Relaxed structures: PbTiO3/NaTa0.25Sb0.75O3 on GdScO3(001)

Each layer is strained to the substrate's lattice, and an alloy is one ordered cell. In a superlattice, the layers' middles were held while the interfaces relaxed.

Bulk NaTa0.25Sb0.75O3, strained in its (001) plane, started from a⁻a⁻c⁺ tilts (NaTa0.25Sb0.75O3), relaxed in r2SCAN:
{"group": "P-1", "cell": {"a": 5.601, "b": 5.601, "c": 7.638, "alpha": 90.0, "beta": 90.03, "gamma": 90.0}, "sites": [["Na", "2i", 0.009, 0.4788, 0.7499], ["Na", "2i", 0.4934, 0.9766, 0.7501], ["O", "2i", 0.0756, 0.9914, 0.2512], ["O", "2i", 0.2197, 0.7203, 0.5435], ["O", "2i", 0.2327, 0.7333, 0.9632], ["O", "2i", 0.2673, 0.233, 0.9616], ["O", "2i", 0.281, 0.2209, 0.5458], ["O", "2i", 0.4128, 0.4837, 0.2503], ["Sb", "1b", 0, 0, 0.5], ["Sb", "1e", 0.5, 0.5, 0], ["Sb", "1h", 0.5, 0.5, 0.5], ["Ta", "1a", 0, 0, 0]]}

Bulk NaTa0.25Sb0.75O3, strained in its (001) plane, started from a⁻a⁻c⁻ tilts (NaTa0.25Sb0.75O3), relaxed in r2SCAN:
{"group": "P-1", "cell": {"a": 5.601, "b": 5.601, "c": 7.638, "alpha": 90.0, "beta": 90.03, "gamma": 90.0}, "sites": [["Na", "2i", 0.0091, 0.4787, 0.7499], ["Na", "2i", 0.4933, 0.9766, 0.7501], ["O", "2i", 0.0757, 0.9913, 0.2512], ["O", "2i", 0.2198, 0.7203, 0.5435], ["O", "2i", 0.2327, 0.7333, 0.9632], ["O", "2i", 0.2673, 0.233, 0.9616], ["O", "2i", 0.281, 0.2209, 0.5458], ["O", "2i", 0.4128, 0.4836, 0.2503], ["Sb", "1b", 0, 0, 0.5], ["Sb", "1e", 0.5, 0.5, 0], ["Sb", "1h", 0.5, 0.5, 0.5], ["Ta", "1a", 0, 0, 0]]}

A superlattice of the two layers (11 Na, 72 O, 13 Pb, 8 Sb, 3 Ta and 13 Ti atoms), relaxed in r2SCAN:
120
Lattice="5.601 0 0 0 5.601 0 -0.011 0.0016 46.4242" pbc="T T T"
Ta 5.59 5.519 0.046
Ti 2.779 2.673 0.077
O 4.217 1.475 0.16
O 4.18 4.269 0.177
O 0.396 0.088 1.943
Na 5.582 2.653 1.913
O 2.42 2.86 1.921
Na 2.805 5.418 1.922
O 4.004 1.203 3.499
O 4.399 4.01 3.5
Sb 2.802 2.793 3.828
Sb 5.594 5.6 3.84
O 1.21 1.58 4.163
O 1.589 4.381 4.153
Na 2.761 0.133 5.728
O 3.287 2.712 5.731
Na 0.045 2.927 5.732
O 5.169 5.542 5.732
O 1.493 4.296 7.345
O 1.299 1.494 7.357
Ta 5.597 0.001 7.638
Sb 2.796 2.801 7.638
O 4.1 1.306 7.931
O 4.294 4.108 7.919
Na 5.545 2.682 9.548
Na 2.833 5.47 9.547
O 0.419 0.049 9.556
O 2.307 2.893 9.55
O 4.021 1.238 11.107
O 4.364 4.035 11.125
Sb 5.595 0.001 11.457
Sb 2.794 2.801 11.457
O 1.225 1.568 11.789
O 1.568 4.364 11.807
Na 2.756 0.132 13.367
O 3.282 2.71 13.364
Na 0.044 2.92 13.366
O 5.17 5.554 13.358
O 1.29 1.5 14.982
O 1.493 4.303 14.997
Ta 5.588 0.009 15.271
Sb 2.793 2.802 15.267
O 4.087 1.302 15.558
O 4.293 4.104 15.555
O 0.387 0.087 17.186
Na 5.551 2.703 17.184
O 2.317 2.853 17.175
Na 2.812 5.475 17.167
O 4.001 1.233 18.79
O 4.337 4.061 18.755
Sb 5.582 0.008 19.085
Sb 2.783 2.793 19.08
O 1.562 4.388 19.302
O 1.193 1.604 19.397
O 3.113 2.904 20.999
O 5.342 5.577 21.009
Na 5.578 2.732 21.209
Pb 2.766 5.506 21.18
O 1.392 1.484 22.847
O 1.395 4.277 22.857
Ti 2.799 2.662 22.972
Ti 5.577 5.474 22.978
O 4.197 1.463 23.091
O 4.176 4.283 23.108
O 0.128 0.102 24.917
Pb -0.002 2.567 24.891
O 2.66 2.898 24.916
Pb 2.785 5.363 24.939
O 4.209 1.477 26.792
O 4.177 4.279 26.791
Ti 2.794 2.661 26.876
Ti 5.591 5.467 26.879
O 1.384 1.47 26.973
O 1.402 4.273 26.969
O 5.466 0.075 28.828
Pb -0.004 2.631 28.83
O 2.917 2.876 28.828
Pb 2.786 5.429 28.838
O 1.387 1.404 30.683
O 1.391 4.204 30.683
Ti 5.59 0.002 30.781
Ti 2.789 2.802 30.781
O 4.188 1.4 30.88
O 4.192 4.201 30.88
O 0.122 0.002 32.737
Pb 2.799 0.001 32.737
O 2.656 2.802 32.737
Pb 5.58 2.802 32.737
O 4.188 1.4 34.593
O 4.192 4.201 34.593
Ti 5.59 0.002 34.692
Ti 2.789 2.802 34.692
O 1.387 1.404 34.791
O 1.391 4.204 34.791
Pb 2.78 0.002 36.647
O 5.457 0.001 36.647
Pb -0.001 2.803 36.647
O 2.923 2.802 36.647
O 1.373 1.48 38.505
O 1.405 4.283 38.505
Ti 2.795 2.688 38.605
Ti 5.581 5.492 38.584
O 4.195 1.46 38.683
O 4.19 4.262 38.682
Pb 0.001 2.573 40.548
Pb 2.77 5.358 40.549
O 0.115 0.108 40.557
O 2.668 2.913 40.555
O 4.214 1.483 42.413
O 4.18 4.285 42.41
Ti 2.799 2.663 42.543
Ti 5.575 5.477 42.483
O 1.377 1.486 42.607
O 1.397 4.291 42.608
Pb 5.585 2.618 44.444
O 5.423 0.102 44.468
O 2.963 2.909 44.463
Pb 2.765 5.369 44.451
O 1.394 1.451 46.227
O 1.388 4.241 46.234
